Relaxed structures from a DFT study of these cases:
- a 2-atom Pd cluster on bare WC(0001), ending in W
- a single Pd adatom on bare WC(0001), ending in W
- a 3-atom Pd cluster on bare WC(0001), ending in W
- a 4-atom Pd cluster on bare WC(0001), ending in W
- a 5-atom Pd cluster on bare WC(0001), ending in W
- a 6-atom Pd cluster on bare WC(0001), ending in W

They can include metastable forms and reference structures, such as a clean host or a free molecule. Learned potentials proposed many of the starting structures, and made any amorphous part.

A slab (C36Pd5W48), relaxed in RPBE with the first 36 atoms held:
89
Lattice="10.0706 0 0 -5.0353 8.7213 0 0 0 27" pbc="T T F"
W 0 0 2
W 5.035 0 2
W 2.518 1.454 2
W 7.553 1.454 2
W 0 2.907 2
W 5.035 2.907 2
W -2.518 4.361 2
W 2.518 4.361 2
W 0 5.814 2
W 5.035 5.814 2
W -2.518 7.268 2
W 2.518 7.268 2
C 1.678 0 3.416
C 6.714 0 3.416
C -0.839 1.454 3.416
C 4.196 1.454 3.416
C 1.678 2.907 3.416
C 6.714 2.907 3.416
C -0.839 4.361 3.416
C 4.196 4.361 3.416
C -3.357 5.814 3.416
C 1.678 5.814 3.416
C -0.839 7.268 3.416
C 4.196 7.268 3.416
W 0 0 4.833
W 5.035 0 4.833
W 2.518 1.454 4.833
W 7.553 1.454 4.833
W 0 2.907 4.833
W 5.035 2.907 4.833
W -2.518 4.361 4.833
W 2.518 4.361 4.833
W 0 5.814 4.833
W 5.035 5.814 4.833
W -2.518 7.268 4.833
W 2.518 7.268 4.833
C 1.678 0.002 6.268
C 6.714 0.003 6.276
C 4.196 1.454 6.275
C 9.229 1.454 6.276
C 1.678 2.906 6.268
C 6.714 2.905 6.276
C -0.839 4.36 6.267
C 4.197 4.359 6.268
C -3.356 5.814 6.266
C 1.68 5.815 6.266
C -0.838 7.27 6.268
C 4.197 7.268 6.267
W 0 -0.001 7.704
W 5.035 0.002 7.712
W 2.517 1.454 7.706
W 7.551 1.454 7.722
W 0 2.908 7.704
W 5.035 2.906 7.712
W -2.516 4.361 7.701
W 2.517 4.36 7.694
W 0 5.813 7.695
W 5.036 5.816 7.695
W -2.518 7.268 7.694
W 2.519 7.268 7.701
C 1.675 2.911 9.137
C -0.834 4.366 9.136
C 4.193 4.365 9.133
C -3.353 5.818 9.132
C 1.682 5.811 9.132
C -0.842 7.263 9.132
C 4.201 7.263 9.136
C -3.36 8.718 9.137
C -0.833 1.454 9.175
C 4.184 1.454 9.178
C 6.714 2.916 9.171
C 1.678 8.712 9.171
W 2.479 1.454 10.542
W 0.038 2.938 10.543
W -2.508 4.414 10.531
W 2.512 4.368 10.508
W 0.001 5.81 10.508
W 5.037 5.819 10.509
W 2.528 7.215 10.531
W -2.523 7.261 10.508
W -4.997 8.691 10.542
W 7.571 1.454 10.582
W 5.007 2.968 10.559
W -0.028 8.661 10.559
Pd -0.797 1.454 12.593
Pd 4.226 1.454 12.596
Pd 6.722 2.986 12.587
Pd 1.688 8.644 12.587
Pd 7.451 1.455 14.63

A slab (C36Pd5W48), relaxed in PBEsol with the first 36 atoms held:
89
Lattice="10.0706 0 0 -5.0353 8.7213 0 0 0 27" pbc="T T F"
W 0 0 2
W 5.035 0 2
W 2.518 1.454 2
W 7.553 1.454 2
W 0 2.907 2
W 5.035 2.907 2
W -2.518 4.361 2
W 2.518 4.361 2
W 0 5.814 2
W 5.035 5.814 2
W -2.518 7.268 2
W 2.518 7.268 2
C 1.678 0 3.416
C 6.714 0 3.416
C -0.839 1.454 3.416
C 4.196 1.454 3.416
C 1.678 2.907 3.416
C 6.714 2.907 3.416
C -0.839 4.361 3.416
C 4.196 4.361 3.416
C -3.357 5.814 3.416
C 1.678 5.814 3.416
C -0.839 7.268 3.416
C 4.196 7.268 3.416
W 0 0 4.833
W 5.035 0 4.833
W 2.518 1.454 4.833
W 7.553 1.454 4.833
W 0 2.907 4.833
W 5.035 2.907 4.833
W -2.518 4.361 4.833
W 2.518 4.361 4.833
W 0 5.814 4.833
W 5.035 5.814 4.833
W -2.518 7.268 4.833
W 2.518 7.268 4.833
C 1.678 0.002 6.245
C 1.678 2.906 6.245
C -0.839 4.36 6.244
C 4.197 4.359 6.244
C -3.356 5.814 6.242
C 1.679 5.815 6.242
C -0.839 7.269 6.244
C 4.196 7.269 6.244
C 6.714 0.002 6.25
C 4.195 1.454 6.25
C 9.23 1.454 6.251
C 6.714 2.905 6.25
W 0.001 0 7.661
W 5.034 0 7.665
W 2.518 1.454 7.664
W 7.552 1.454 7.673
W 0.001 2.907 7.661
W 5.034 2.907 7.666
W -2.516 4.361 7.658
W 2.517 4.361 7.652
W -0.001 5.811 7.652
W 5.035 5.817 7.652
W -2.518 7.268 7.652
W 2.519 7.268 7.658
C -0.83 1.454 9.107
C 4.188 1.454 9.112
C 1.677 2.91 9.075
C 6.712 2.918 9.099
C -0.834 4.363 9.074
C 4.191 4.369 9.066
C -3.355 5.819 9.068
C 1.681 5.81 9.068
C -0.844 7.26 9.066
C 4.201 7.266 9.074
C -3.358 8.719 9.075
C 1.677 8.71 9.1
W -2.509 4.415 10.447
W 2.512 4.368 10.425
W 0.001 5.807 10.425
W 5.036 5.821 10.425
W 2.526 7.213 10.447
W -2.524 7.26 10.425
W 2.487 1.454 10.463
W 7.57 1.454 10.479
W 0.041 2.936 10.461
W 5.007 2.977 10.467
W -4.995 8.693 10.461
W -0.029 8.652 10.467
Pd 4.289 1.454 12.431
Pd 9.229 1.454 12.435
Pd 6.722 2.955 12.424
Pd 1.687 8.675 12.424
Pd 7.442 1.454 14.384

A slab (C36Pd6W48), relaxed in r2SCAN+rVV10 with the first 36 atoms held:
90
Lattice="10.0706 0 0 -5.0353 8.7213 0 0 0 27" pbc="T T F"
W 0 0 2
W 5.035 0 2
W 2.518 1.454 2
W 7.553 1.454 2
W 0 2.907 2
W 5.035 2.907 2
W -2.518 4.361 2
W 2.518 4.361 2
W 0 5.814 2
W 5.035 5.814 2
W -2.518 7.268 2
W 2.518 7.268 2
C 1.678 0 3.416
C 6.714 0 3.416
C -0.839 1.454 3.416
C 4.196 1.454 3.416
C 1.678 2.907 3.416
C 6.714 2.907 3.416
C -0.839 4.361 3.416
C 4.196 4.361 3.416
C -3.357 5.814 3.416
C 1.678 5.814 3.416
C -0.839 7.268 3.416
C 4.196 7.268 3.416
W 0 0 4.833
W 5.035 0 4.833
W 2.518 1.454 4.833
W 7.553 1.454 4.833
W 0 2.907 4.833
W 5.035 2.907 4.833
W -2.518 4.361 4.833
W 2.518 4.361 4.833
W 0 5.814 4.833
W 5.035 5.814 4.833
W -2.518 7.268 4.833
W 2.518 7.268 4.833
C 6.715 -0.001 6.248
C -0.839 1.453 6.248
C 4.196 1.455 6.248
C 1.679 2.908 6.248
C -0.841 4.361 6.248
C -0.841 7.268 6.248
C 1.678 0 6.254
C 6.713 2.908 6.254
C 4.197 4.362 6.257
C 1.679 5.814 6.254
C 6.712 5.814 6.257
C 4.197 7.266 6.257
W 0.001 0 7.67
W 5.035 0 7.66
W 2.516 1.452 7.662
W 7.552 1.455 7.662
W 0 2.907 7.66
W 5.036 2.906 7.67
W -2.518 4.359 7.67
W 2.516 4.361 7.67
W 0.002 5.814 7.662
W 5.035 5.814 7.685
W -2.518 7.269 7.67
W 2.517 7.267 7.67
C 1.682 0.007 9.115
C 6.705 0.004 9.075
C 4.197 1.444 9.075
C -0.838 1.463 9.075
C 1.669 2.904 9.075
C 6.718 2.9 9.115
C -0.832 4.355 9.075
C 4.191 4.353 9.115
C -3.349 5.814 9.115
C 1.67 5.814 9.115
C -0.832 7.274 9.075
C 4.192 7.275 9.115
W 5.036 0 10.447
W 0 2.907 10.447
W -0.031 0.054 10.478
W 7.568 1.427 10.458
W 2.533 1.481 10.458
W 5.005 2.853 10.478
W 2.486 4.307 10.478
W -2.456 4.36 10.478
W -0.031 5.814 10.458
W 5.035 5.814 10.506
W -2.456 7.269 10.477
W 2.486 7.321 10.478
Pd 6.685 2.956 12.448
Pd 1.735 5.814 12.448
Pd -3.384 8.674 12.447
Pd 4.2 4.368 12.517
Pd 6.705 5.815 12.516
Pd 4.2 7.261 12.516

A slab (C36Pd6W48), relaxed in r2SCAN+rVV10 with the first 36 atoms held:
90
Lattice="10.0706 0 0 -5.0353 8.7213 0 0 0 27" pbc="T T F"
W 0 0 2
W 5.035 0 2
W 2.518 1.454 2
W 7.553 1.454 2
W 0 2.907 2
W 5.035 2.907 2
W -2.518 4.361 2
W 2.518 4.361 2
W 0 5.814 2
W 5.035 5.814 2
W -2.518 7.268 2
W 2.518 7.268 2
C 1.678 0 3.416
C 6.714 0 3.416
C -0.839 1.454 3.416
C 4.196 1.454 3.416
C 1.678 2.907 3.416
C 6.714 2.907 3.416
C -0.839 4.361 3.416
C 4.196 4.361 3.416
C -3.357 5.814 3.416
C 1.678 5.814 3.416
C -0.839 7.268 3.416
C 4.196 7.268 3.416
W 0 0 4.833
W 5.035 0 4.833
W 2.518 1.454 4.833
W 7.553 1.454 4.833
W 0 2.907 4.833
W 5.035 2.907 4.833
W -2.518 4.361 4.833
W 2.518 4.361 4.833
W 0 5.814 4.833
W 5.035 5.814 4.833
W -2.518 7.268 4.833
W 2.518 7.268 4.833
C 1.679 0 6.248
C 9.23 1.453 6.246
C 1.68 2.907 6.246
C -0.84 4.362 6.246
C 1.68 5.815 6.248
C -0.84 7.269 6.25
C 4.195 7.267 6.25
C 6.713 0 6.254
C 4.198 1.455 6.255
C 6.712 2.907 6.255
C 4.198 4.359 6.255
C -3.358 5.814 6.254
W 0 0 7.661
W 5.035 -0.001 7.674
W 2.517 1.453 7.664
W 7.553 1.453 7.67
W 0.004 2.907 7.655
W 5.036 2.907 7.684
W -2.518 4.362 7.67
W 2.517 4.361 7.664
W 0 5.814 7.661
W 5.035 5.815 7.674
W -2.52 7.265 7.669
W 2.515 7.27 7.669
C 1.671 0.002 9.081
C -0.828 1.45 9.074
C 4.187 1.448 9.113
C 1.675 2.907 9.076
C 6.726 2.907 9.109
C -0.827 4.364 9.074
C 4.187 4.366 9.113
C -3.356 5.819 9.118
C 1.672 5.812 9.082
C -0.841 7.26 9.079
C 4.194 7.275 9.08
C 1.68 8.716 9.118
W 0.007 0.006 10.45
W 0.015 2.907 10.432
W 0.008 5.807 10.449
W 2.468 1.439 10.463
W 7.624 1.461 10.475
W 5.015 2.908 10.505
W -2.446 4.354 10.474
W 2.469 4.376 10.463
W 4.989 5.867 10.487
W 2.527 7.246 10.472
W -2.507 7.29 10.472
W -0.048 8.669 10.487
Pd 6.674 0.069 12.46
Pd 4.162 1.47 12.48
Pd 6.738 2.908 12.481
Pd 4.162 4.348 12.479
Pd 6.676 5.746 12.46
Pd 5.101 2.911 14.475

A slab (C36Pd6W48), relaxed in RPBE with the first 36 atoms held:
90
Lattice="10.0706 0 0 -5.0353 8.7213 0 0 0 27" pbc="T T F"
W 0 0 2
W 5.035 0 2
W 2.518 1.454 2
W 7.553 1.454 2
W 0 2.907 2
W 5.035 2.907 2
W -2.518 4.361 2
W 2.518 4.361 2
W 0 5.814 2
W 5.035 5.814 2
W -2.518 7.268 2
W 2.518 7.268 2
C 1.678 0 3.416
C 6.714 0 3.416
C -0.839 1.454 3.416
C 4.196 1.454 3.416
C 1.678 2.907 3.416
C 6.714 2.907 3.416
C -0.839 4.361 3.416
C 4.196 4.361 3.416
C -3.357 5.814 3.416
C 1.678 5.814 3.416
C -0.839 7.268 3.416
C 4.196 7.268 3.416
W 0 0 4.833
W 5.035 0 4.833
W 2.518 1.454 4.833
W 7.553 1.454 4.833
W 0 2.907 4.833
W 5.035 2.907 4.833
W -2.518 4.361 4.833
W 2.518 4.361 4.833
W 0 5.814 4.833
W 5.035 5.814 4.833
W -2.518 7.268 4.833
W 2.518 7.268 4.833
C 1.678 0 6.272
C -0.838 1.452 6.267
C 4.197 1.455 6.267
C 1.68 2.909 6.267
C 6.713 2.908 6.272
C -0.841 4.361 6.267
C 4.197 4.363 6.277
C 1.679 5.814 6.272
C 6.711 5.814 6.276
C -0.841 7.268 6.267
C 4.197 7.266 6.276
C 1.68 8.72 6.267
W 0.001 -0.001 7.705
W 5.035 0 7.694
W 2.517 1.453 7.695
W 7.552 1.454 7.695
W 0 2.907 7.694
W 5.037 2.908 7.705
W 2.518 4.362 7.705
W 7.551 4.36 7.705
W 0.001 5.814 7.695
W 5.035 5.814 7.725
W -2.519 7.269 7.705
W 2.518 7.266 7.705
C 4.2 1.448 9.127
C -0.835 1.459 9.127
C 1.671 2.908 9.127
C -0.837 4.354 9.127
C -0.837 7.274 9.127
C 1.671 8.72 9.127
C 1.683 0.007 9.165
C 6.718 2.9 9.165
C 4.194 4.357 9.173
C -3.353 5.814 9.173
C 1.67 5.814 9.165
C 4.194 7.272 9.173
W 5.035 0 10.509
W -0.024 0.051 10.547
W 7.571 1.422 10.519
W 2.536 1.485 10.519
W 0 2.907 10.509
W 5.011 2.856 10.548
W 2.485 4.314 10.547
W -2.461 4.356 10.548
W -0.036 5.814 10.519
W -2.461 7.273 10.547
W 2.485 7.314 10.547
W 5.035 5.814 10.591
Pd 1.683 0.008 12.576
Pd 6.718 2.899 12.577
Pd 4.182 4.337 12.647
Pd -3.329 5.814 12.646
Pd 1.67 5.814 12.576
Pd 4.182 7.292 12.646

A slab (C36Pd6W48), relaxed in PBEsol with the first 36 atoms held:
90
Lattice="10.0706 0 0 -5.0353 8.7213 0 0 0 27" pbc="T T F"
W 0 0 2
W 5.035 0 2
W 2.518 1.454 2
W 7.553 1.454 2
W 0 2.907 2
W 5.035 2.907 2
W -2.518 4.361 2
W 2.518 4.361 2
W 0 5.814 2
W 5.035 5.814 2
W -2.518 7.268 2
W 2.518 7.268 2
C 1.678 0 3.416
C 6.714 0 3.416
C -0.839 1.454 3.416
C 4.196 1.454 3.416
C 1.678 2.907 3.416
C 6.714 2.907 3.416
C -0.839 4.361 3.416
C 4.196 4.361 3.416
C -3.357 5.814 3.416
C 1.678 5.814 3.416
C -0.839 7.268 3.416
C 4.196 7.268 3.416
W 0 0 4.833
W 5.035 0 4.833
W 2.518 1.454 4.833
W 7.553 1.454 4.833
W 0 2.907 4.833
W 5.035 2.907 4.833
W -2.518 4.361 4.833
W 2.518 4.361 4.833
W 0 5.814 4.833
W 5.035 5.814 4.833
W -2.518 7.268 4.833
W 2.518 7.268 4.833
C 1.678 0 6.248
C 6.715 0 6.243
C -0.839 1.453 6.243
C 4.196 1.455 6.243
C 1.679 2.908 6.243
C 6.713 2.908 6.248
C -0.84 4.361 6.243
C 1.679 5.814 6.248
C -0.84 7.267 6.243
C 4.197 4.362 6.251
C 6.712 5.814 6.251
C 4.197 7.267 6.251
W 0.001 0.002 7.66
W 5.035 0 7.652
W 2.516 1.451 7.654
W 7.551 1.456 7.654
W 0 2.907 7.652
W 5.036 2.906 7.66
W -2.517 4.36 7.66
W 2.516 4.361 7.66
W 0.003 5.814 7.654
W 5.035 5.814 7.674
W -2.517 7.269 7.66
W 2.516 7.268 7.66
C 1.681 0.005 9.1
C 6.705 0.005 9.064
C 4.197 1.444 9.064
C -0.839 1.464 9.064
C 1.669 2.903 9.064
C 6.716 2.902 9.1
C -0.831 4.355 9.064
C 4.192 4.353 9.098
C -3.348 5.814 9.098
C 1.673 5.814 9.1
C -0.831 7.274 9.064
C 4.192 7.276 9.098
W 5.035 0 10.43
W 7.566 1.431 10.441
W 2.531 1.476 10.442
W 0 2.907 10.43
W -0.026 5.814 10.441
W 10.038 0.052 10.459
W 5.002 2.855 10.459
W 2.489 4.306 10.459
W -2.456 4.363 10.459
W 5.035 5.814 10.483
W -2.456 7.266 10.459
W 2.489 7.322 10.459
Pd 6.676 2.972 12.415
Pd 1.754 5.814 12.416
Pd -3.394 8.656 12.416
Pd 4.207 4.38 12.485
Pd 6.692 5.814 12.485
Pd 4.207 7.249 12.485

A slab (C36Pd6W48), relaxed in RPBE with the first 36 atoms held:
90
Lattice="10.0706 0 0 -5.0353 8.7213 0 0 0 27" pbc="T T F"
W 0 0 2
W 5.035 0 2
W 2.518 1.454 2
W 7.553 1.454 2
W 0 2.907 2
W 5.035 2.907 2
W -2.518 4.361 2
W 2.518 4.361 2
W 0 5.814 2
W 5.035 5.814 2
W -2.518 7.268 2
W 2.518 7.268 2
C 1.678 0 3.416
C 6.714 0 3.416
C -0.839 1.454 3.416
C 4.196 1.454 3.416
C 1.678 2.907 3.416
C 6.714 2.907 3.416
C -0.839 4.361 3.416
C 4.196 4.361 3.416
C -3.357 5.814 3.416
C 1.678 5.814 3.416
C -0.839 7.268 3.416
C 4.196 7.268 3.416
W 0 0 4.833
W 5.035 0 4.833
W 2.518 1.454 4.833
W 7.553 1.454 4.833
W 0 2.907 4.833
W 5.035 2.907 4.833
W -2.518 4.361 4.833
W 2.518 4.361 4.833
W 0 5.814 4.833
W 5.035 5.814 4.833
W -2.518 7.268 4.833
W 2.518 7.268 4.833
C 1.679 0 6.266
C 6.713 0 6.273
C 4.198 1.455 6.274
C 9.23 1.453 6.266
C 1.679 2.907 6.265
C 6.712 2.907 6.275
C -0.841 4.362 6.266
C 4.198 4.359 6.275
C -3.358 5.814 6.273
C 1.679 5.815 6.266
C -0.84 7.269 6.269
C 4.196 7.266 6.269
W 0 -0.001 7.696
W 5.036 0 7.71
W 2.516 1.454 7.698
W 7.553 1.453 7.707
W 0.002 2.907 7.69
W 5.036 2.907 7.722
W -2.518 4.362 7.707
W 2.516 4.361 7.698
W 0 5.815 7.696
W 5.036 5.814 7.71
W -2.519 7.267 7.702
W 2.516 7.269 7.702
C 1.673 0.002 9.133
C -0.83 1.45 9.129
C 1.674 2.907 9.126
C -0.83 4.364 9.129
C 1.673 5.812 9.133
C -0.839 7.262 9.133
C 4.196 7.273 9.133
C 4.188 1.45 9.167
C 6.723 2.907 9.165
C 4.188 4.364 9.167
C -3.353 5.821 9.169
C 1.682 8.714 9.169
W 0.008 0.007 10.515
W 2.47 1.441 10.527
W 7.615 1.458 10.545
W 0.014 2.907 10.498
W -2.455 4.357 10.545
W 2.47 4.373 10.528
W 0.008 5.807 10.515
W 2.53 7.242 10.536
W -2.505 7.294 10.536
W 5.014 2.907 10.585
W 4.996 5.862 10.556
W -0.04 8.674 10.555
Pd 6.697 0.025 12.588
Pd 4.143 1.457 12.611
Pd 6.741 2.907 12.617
Pd 4.142 4.359 12.611
Pd 6.697 5.79 12.588
Pd 5.087 2.909 14.691

A slab (C36Pd6W48), relaxed in PBEsol with the first 36 atoms held:
90
Lattice="10.0706 0 0 -5.0353 8.7213 0 0 0 27" pbc="T T F"
W 0 0 2
W 5.035 0 2
W 2.518 1.454 2
W 7.553 1.454 2
W 0 2.907 2
W 5.035 2.907 2
W -2.518 4.361 2
W 2.518 4.361 2
W 0 5.814 2
W 5.035 5.814 2
W -2.518 7.268 2
W 2.518 7.268 2
C 1.678 0 3.416
C 6.714 0 3.416
C -0.839 1.454 3.416
C 4.196 1.454 3.416
C 1.678 2.907 3.416
C 6.714 2.907 3.416
C -0.839 4.361 3.416
C 4.196 4.361 3.416
C -3.357 5.814 3.416
C 1.678 5.814 3.416
C -0.839 7.268 3.416
C 4.196 7.268 3.416
W 0 0 4.833
W 5.035 0 4.833
W 2.518 1.454 4.833
W 7.553 1.454 4.833
W 0 2.907 4.833
W 5.035 2.907 4.833
W -2.518 4.361 4.833
W 2.518 4.361 4.833
W 0 5.814 4.833
W 5.035 5.814 4.833
W -2.518 7.268 4.833
W 2.518 7.268 4.833
C 1.679 -0.001 6.243
C 6.713 0 6.249
C -0.84 1.453 6.242
C 1.68 2.907 6.241
C 6.712 2.907 6.25
C -0.84 4.362 6.242
C -3.358 5.815 6.249
C 1.679 5.815 6.243
C -0.84 7.269 6.245
C 4.195 7.267 6.245
C 4.197 1.455 6.25
C 4.197 4.36 6.25
W 0.005 2.907 7.648
W 0.001 -0.001 7.654
W 2.516 1.453 7.656
W 7.554 1.452 7.661
W 5.036 2.907 7.674
W -2.517 4.362 7.661
W 2.516 4.361 7.656
W 0.001 5.815 7.654
W 5.035 5.816 7.665
W -2.52 7.266 7.66
W 2.515 7.27 7.66
W -0.001 8.72 7.665
C 1.674 0 9.073
C 4.185 1.448 9.099
C -0.826 1.451 9.063
C 1.678 2.907 9.066
C 6.728 2.907 9.094
C -0.826 4.363 9.063
C 4.185 4.367 9.099
C -3.355 5.82 9.105
C 1.674 5.814 9.073
C -0.844 7.26 9.07
C 4.191 7.276 9.07
C 1.68 8.716 9.105
W 0.008 0.007 10.431
W 2.47 1.438 10.448
W 0.017 2.907 10.415
W 2.47 4.376 10.448
W 0.008 5.807 10.431
W 7.624 1.462 10.454
W 5.016 2.907 10.482
W -2.447 4.353 10.455
W 4.987 5.866 10.467
W 2.526 7.248 10.459
W -2.509 7.288 10.46
W -0.049 8.67 10.467
Pd 6.668 0.082 12.43
Pd 6.668 5.733 12.43
Pd 4.171 1.476 12.453
Pd 6.73 2.908 12.454
Pd 4.171 4.34 12.453
Pd 5.1 2.91 14.439
